Relaxed crystal structures

BaPd2AuP (P4/nmm), relaxed in r2SCAN:
{"group": "P4/nmm", "origin": 2, "cell": {"a": 6.218, "c": 5.342}, "sites": [["Ba", "2a", 0.75, 0.25, 0], ["Pd", "4e", 0, 0, 0.5], ["Au", "2c", 0.25, 0.25, 0.1579], ["P", "2c", 0.25, 0.25, 0.6965]]}

BaAuTl3 (I4mm), relaxed in PBEsol:
{"group": "I4mm", "cell": {"a": 4.863, "c": 12.346}, "sites": [["Ba", "2a", 0, 0, 0], ["Au", "2a", 0, 0, 0.6113], ["Tl", "2a", 0, 0, 0.3886], ["Tl", "4b", 0, 0.5, 0.236]]}

BaAuPb3 (I4mm), relaxed in r2SCAN:
{"group": "I4mm", "cell": {"a": 5.222, "c": 11.672}, "sites": [["Ba", "2a", 0, 0, 0], ["Au", "2a", 0, 0, 0.641], ["Pb", "2a", 0, 0, 0.4019], ["Pb", "4b", 0, 0.5, 0.2473]]}

BaAuPb2Bi (I4mm), relaxed in r2SCAN:
{"group": "I4mm", "cell": {"a": 4.97, "c": 13.301}, "sites": [["Ba", "2a", 0, 0, 0], ["Au", "2a", 0, 0, 0.6234], ["Bi", "2a", 0, 0, 0.4128], ["Pb", "4b", 0, 0.5, 0.2418]]}

BaAuTl2Bi (I4mm), relaxed in r2SCAN:
{"group": "I4mm", "cell": {"a": 5.183, "c": 11.854}, "sites": [["Ba", "2a", 0, 0, 0], ["Au", "2a", 0, 0, 0.6588], ["Bi", "2a", 0, 0, 0.4236], ["Tl", "4b", 0, 0.5, 0.2541]]}

BaAuTlPb2 (I4mm), relaxed in r2SCAN:
{"group": "I4mm", "cell": {"a": 5.051, "c": 12.241}, "sites": [["Ba", "2a", 0, 0, 0], ["Au", "2a", 0, 0, 0.6201], ["Tl", "2a", 0, 0, 0.3943], ["Pb", "4b", 0, 0.5, 0.2402]]}

Ba2AgAuPb6 (Amm2), relaxed in r2SCAN:
{"group": "Amm2", "cell": {"a": 7.411, "b": 7.411, "c": 11.625}, "sites": [["Ba", "2a", 0, 0, -0.0039], ["Ba", "2b", 0.5, 0, 0.5], ["Au", "2a", 0, 0, 0.6435], ["Ag", "2b", 0.5, 0, 0.1378], ["Pb", "2a", 0, 0, 0.4024], ["Pb", "2b", 0.5, 0, 0.8973], ["Pb", "8f", 0.2491, 0.2493, 0.246]]}

Ba2AuCdPb6 (Amm2), relaxed in r2SCAN:
{"group": "Amm2", "cell": {"a": 7.541, "b": 7.546, "c": 11.531}, "sites": [["Ba", "2a", 0, 0, -0.0075], ["Ba", "2b", 0.5, 0, 0.5], ["Au", "2a", 0, 0, 0.6447], ["Cd", "2b", 0.5, 0, 0.1343], ["Pb", "2a", 0, 0, 0.4015], ["Pb", "2b", 0.5, 0, 0.8862], ["Pb", "8f", 0.2429, 0.2505, 0.2459]]}

Ba2AuCdPb6 (Cm), relaxed in r2SCAN:
{"group": "Cm", "cell": {"a": 12.748, "b": 5.292, "c": 10.762, "beta": 115.13}, "sites": [["Ba", "2a", 0, 0, 0], ["Ba", "2a", -0.0056, 0, 0.4929], ["Au", "2a", 0.643, 0, 0.3143], ["Cd", "2a", 0.638, 0, 0.8155], ["Pb", "2a", 0.4014, 0, 0.2018], ["Pb", "2a", 0.3894, 0, 0.6896], ["Pb", "2a", 0.7484, 0, 0.1253], ["Pb", "2a", 0.7425, 0, 0.6101], ["Pb", "2a", 0.2436, 0, 0.3665], ["Pb", "2a", 0.2559, 0, 0.8778]]}

BaAuPb3 (Cmmm), relaxed in r2SCAN:
{"group": "Cmmm", "cell": {"a": 4.899, "b": 27.009, "c": 4.937}, "sites": [["Ba", "4j", 0, 0.168, 0.5], ["Au", "4i", 0, 0.3843, 0], ["Pb", "4i", 0, 0.2813, 0], ["Pb", "4i", 0, 0.0571, 0], ["Pb", "4j", 0, 0.443, 0.5]]}

BaAuPb3 (C2/m), relaxed in r2SCAN:
{"group": "C2/m", "cell": {"a": 27.134, "b": 4.821, "c": 4.912, "beta": 89.25}, "sites": [["Ba", "4i", 0.1639, 0, 0.4653], ["Au", "4i", 0.3798, 0, -0.0131], ["Pb", "4i", 0.2784, 0, 0.111], ["Pb", "4i", 0.0565, 0, -0.0463], ["Pb", "4i", 0.4436, 0, 0.5034]]}
